Relaxed crystal structures

Cs2Zr(PO4)2 (P-3m1), relaxed in r2SCAN:
{"group": "P-3m1", "cell": {"a": 5.463, "c": 9.43}, "sites": [["Cs", "2d", "1/3", "2/3", 0.3386], ["Zr", "1a", 0, 0, 0], ["P", "2d", "1/3", "2/3", 0.817], ["O", "2d", "1/3", "2/3", 0.6567], ["O", "6i", 0.1799, 0.8201, 0.8735]]}

Cs2Ce(PO4)2 (P-3m1), relaxed in r2SCAN:
{"group": "P-3m1", "cell": {"a": 5.683, "c": 9.474}, "sites": [["Cs", "2d", "1/3", "2/3", 0.3344], ["Ce", "1a", 0, 0, 0], ["P", "2d", "1/3", "2/3", 0.8059], ["O", "2d", "1/3", "2/3", 0.6466], ["O", "6i", 0.1857, 0.8143, 0.8631]]}

Cs2Ce(PO4)2 (P-3), relaxed in r2SCAN:
{"group": "P-3", "cell": {"a": 5.663, "c": 9.521}, "sites": [["Cs", "2d", "1/3", "2/3", 0.3368], ["Ce", "1a", 0, 0, 0], ["P", "2d", "1/3", "2/3", 0.807], ["O", "2d", "1/3", "2/3", 0.6483], ["O", "6g", 0.2117, 0.8399, 0.8638]]}

CsCo2(PO4)2 (I-4), relaxed in r2SCAN:
{"group": "I-4", "cell": {"a": 9.478, "c": 11.034}, "sites": [["Cs", "4f", 0, 0.5, -0.0376], ["Co", "8g", 0.1457, 0.1684, 0.1477], ["P", "8g", 0.1879, 0.1779, 0.8708], ["O", "8g", 0.2586, 0.2103, 0.2825], ["O", "8g", 0.2298, 0.2269, 0.9995], ["O", "8g", 0.1682, 0.9722, 0.1369], ["O", "8g", 0.967, 0.2558, 0.1558]]}

CsFe2(PO4)2 (I-4), relaxed in r2SCAN:
{"group": "I-4", "cell": {"a": 9.523, "c": 11.105}, "sites": [["Cs", "4f", 0, 0.5, -0.0365], ["Fe", "8g", 0.1452, 0.1676, 0.1491], ["P", "8g", 0.1892, 0.178, 0.8719], ["O", "8g", 0.2626, 0.2097, 0.2826], ["O", "8g", 0.2323, 0.2259, 0.9994], ["O", "8g", 0.1646, 0.9707, 0.1333], ["O", "8g", 0.9652, 0.2576, 0.1571]]}

RbFe2(PO4)2 (I-4), relaxed in r2SCAN:
{"group": "I-4", "cell": {"a": 9.194, "c": 11.282}, "sites": [["Rb", "4f", 0, 0.5, -0.0307], ["Fe", "8g", 0.1479, 0.1697, 0.1481], ["P", "8g", 0.1986, 0.1851, 0.8796], ["O", "8g", 0.2525, 0.1987, 0.2912], ["O", "8g", 0.2455, 0.2343, 1.0048], ["O", "8g", 0.1723, 0.9673, 0.1228], ["O", "8g", 0.9636, 0.2681, 0.1499]]}

CsFe2(PO4)2 (I-42m), relaxed in r2SCAN:
{"group": "I-42m", "cell": {"a": 9.634, "c": 11.119}, "sites": [["Cs", "4c", 0, 0.5, 0], ["Fe", "8i", 0.1442, 0.1442, 0.1603], ["P", "8i", 0.1891, 0.1891, 0.8755], ["O", "8i", 0.2137, 0.2137, 0.3074], ["O", "8i", 0.2147, 0.2147, 0.0105], ["O", "16j", 0.0374, 0.2228, 0.8437]]}

CsCo2(PO4)2 (I222), relaxed in r2SCAN:
{"group": "I222", "cell": {"a": 9.48, "b": 9.798, "c": 11.026}, "sites": [["Cs", "2a", 0, 0, 0], ["Cs", "2c", 0, 0, 0.5], ["Co", "8k", 0.1512, 0.3547, 0.342], ["P", "8k", 0.1867, 0.3176, 0.6281], ["O", "8k", 0.0309, 0.2784, 0.6452], ["O", "8k", 0.2146, 0.4641, 0.6719], ["O", "8k", 0.2192, 0.2818, 0.1969], ["O", "8k", 0.2284, 0.3037, 0.4934]]}

HgAl2(PO4)2 (I-42m), relaxed in r2SCAN:
{"group": "I-42m", "cell": {"a": 10.157, "c": 9.622}, "sites": [["Hg", "4c", 0, 0.5, 0], ["Al", "8i", 0.1516, 0.1516, 0.1655], ["P", "8i", 0.1534, 0.1534, 0.8318], ["O", "8i", 0.2547, 0.2547, 0.255], ["O", "8i", 0.1721, 0.1721, -0.0121], ["O", "16j", 0.0115, 0.1859, 0.7914]]}

CsMn2(PO4)2 (I-4), relaxed in r2SCAN:
{"group": "I-4", "cell": {"a": 9.357, "c": 10.656}, "sites": [["Cs", "4f", 0, 0.5, -0.061], ["Mn", "8g", 0.1003, 0.1483, 0.1657], ["P", "8g", 0.2146, 0.1764, 0.875], ["O", "8g", 0.2432, 0.1928, 0.2988], ["O", "8g", 0.2168, 0.2108, 1.015], ["O", "8g", 0.1209, 0.938, 0.1631], ["O", "8g", 0.958, 0.3044, 0.1556]]}

K2VO(P2O7) (P4bm), relaxed in r2SCAN:
{"group": "P4bm", "cell": {"a": 8.319, "c": 5.365}, "sites": [["K", "4c", 0.3284, 0.8284, 0.03], ["V", "2a", 0, 0, 0.5575], ["P", "4c", 0.1284, 0.6284, 0.546], ["O", "2b", 0.5, 0, 0.6579], ["O", "4c", 0.1262, 0.6262, 0.2688], ["O", "8d", 0.2863, 0.5758, 0.668], ["O", "2a", 0, 0, 0.2615]]}
